Relaxed surfaces of MnPtAl (P63/mmc)

Miller indices refer to the conventional cell with roughly a = 4.3 Å, c = 5.5 Å. A slab's termination, or an adsorbate's site, needn't be the most stable one. Unless it was free, the lattice is the bulk crystal's, which may come from another functional.

A (0001) slab (4 Al, 4 Mn and 4 Pt atoms, net moment 15.7 μB), relaxed in RPBE with the first 8 atoms held:
12
Lattice="4.3718 0 0 -2.1859 3.786 0 0 0 23.9988" pbc="T T F"
Al 0 2.524 5.93
Pt 2.186 1.262 6.091
Mn 0 0 7.196
Al 2.186 1.262 8.667
Pt 0 2.524 8.667
Mn 0 0 10.055
Pt 2.186 1.262 11.444
Al 0 2.524 11.444
Mn 0 0 12.774
Al 2.186 1.262 14.096
Pt 0 2.524 14.331
Mn 0 0 15.437

A (0001) slab with H added as an adsorbate (12 Al, 1 H, 12 Mn and 12 Pt atoms, net moment 47.5 μB), relaxed in RPBE with the first 21 atoms held:
37
Lattice="0 7.5721 0 -6.5576 3.786 0 0 0 23.9988" pbc="T T F"
Mn 0 0 6.015
Mn -2.186 3.786 6.015
Mn -4.372 7.572 6.015
Pt -4.372 2.524 7.13
Pt 0 2.524 7.13
Pt -2.186 6.31 7.13
Al -2.186 1.262 7.387
Al -4.372 5.048 7.387
Al 0 5.048 7.387
Mn 0 0 8.667
Mn -2.186 3.786 8.667
Mn -4.372 7.572 8.667
Pt -2.186 1.262 10.055
Al -4.372 2.524 10.055
Al 0 2.524 10.055
Pt -4.372 5.048 10.055
Pt 0 5.048 10.055
Al -2.186 6.31 10.055
Mn 0 0 11.444
Mn -2.186 3.786 11.444
Mn -4.372 7.572 11.444
Pt -4.366 2.531 12.772
Pt -0.013 2.516 12.825
Al -4.373 5.06 12.784
Pt -2.177 6.312 12.772
Al -6.548 8.827 12.784
Al -2.192 8.831 12.82
Mn -6.547 3.793 14.271
Mn -2.174 3.792 14.271
Mn -4.322 7.601 14.297
Pt -4.35 5.055 15.343
Pt -6.541 8.85 15.343
Pt -2.178 1.267 15.52
Al -4.362 2.537 15.541
Al -2.17 6.312 15.541
Al -6.511 6.337 15.573
H -1.253 1.801 16.805

A (0001) slab with H added as an adsorbate (12 Al, 1 H, 12 Mn and 12 Pt atoms, net moment 46.9 μB), relaxed in RPBE with the first 24 atoms held:
37
Lattice="0 7.5721 0 -6.5576 3.786 0 0 0 23.9988" pbc="T T F"
Al -4.372 2.524 5.93
Al 0 2.524 5.93
Al -2.186 6.31 5.93
Pt -2.186 1.262 6.091
Pt -4.372 5.048 6.091
Pt 0 5.048 6.091
Mn 0 0 7.196
Mn -2.186 3.786 7.196
Mn -4.372 7.572 7.196
Al -2.186 1.262 8.667
Pt -4.372 2.524 8.667
Pt 0 2.524 8.667
Al -4.372 5.048 8.667
Al 0 5.048 8.667
Pt -2.186 6.31 8.667
Mn 0 0 10.055
Mn -2.186 3.786 10.055
Mn -4.372 7.572 10.055
Pt -2.186 1.262 11.444
Al -4.372 2.524 11.444
Al 0 2.524 11.444
Pt -4.372 5.048 11.444
Pt 0 5.048 11.444
Al -2.186 6.31 11.444
Mn -6.539 3.826 12.787
Mn -2.185 3.785 12.778
Mn -4.397 7.536 12.787
Al -2.15 1.266 14.059
Al -4.372 5.048 14.115
Al -6.543 8.802 14.059
Pt -2.167 6.3 14.322
Pt -4.354 10.084 14.322
Pt -6.531 6.295 14.612
Mn -2.205 3.797 15.475
Mn -4.282 7.602 15.466
Mn -6.538 11.266 15.466
H -0.513 2.82 16.177

A (0001) slab (12 Al, 12 Mn and 12 Pt atoms, net moment 47.6 μB), relaxed in RPBE with the first 24 atoms held:
36
Lattice="0 7.5721 0 -6.5576 3.786 0 0 0 23.9988" pbc="T T F"
Al -4.372 2.524 5.93
Al 0 2.524 5.93
Al -2.186 6.31 5.93
Pt -2.186 1.262 6.091
Pt -4.372 5.048 6.091
Pt 0 5.048 6.091
Mn 0 0 7.196
Mn -2.186 3.786 7.196
Mn -4.372 7.572 7.196
Al -2.186 1.262 8.667
Pt -4.372 2.524 8.667
Pt 0 2.524 8.667
Al -4.372 5.048 8.667
Al 0 5.048 8.667
Pt -2.186 6.31 8.667
Mn 0 0 10.055
Mn -2.186 3.786 10.055
Mn -4.372 7.572 10.055
Pt -2.186 1.262 11.444
Al -4.372 2.524 11.444
Al 0 2.524 11.444
Pt -4.372 5.048 11.444
Pt 0 5.048 11.444
Al -2.186 6.31 11.444
Mn -6.557 3.788 12.775
Mn -2.184 3.785 12.776
Mn -4.373 7.57 12.775
Al -4.367 5.045 14.102
Al 0 5.05 14.1
Al -2.187 8.833 14.1
Pt -4.371 2.523 14.346
Pt -6.556 6.309 14.336
Pt -2.185 6.309 14.346
Mn 0 0.002 15.449
Mn -4.373 7.571 15.449
Mn -2.181 3.783 15.451
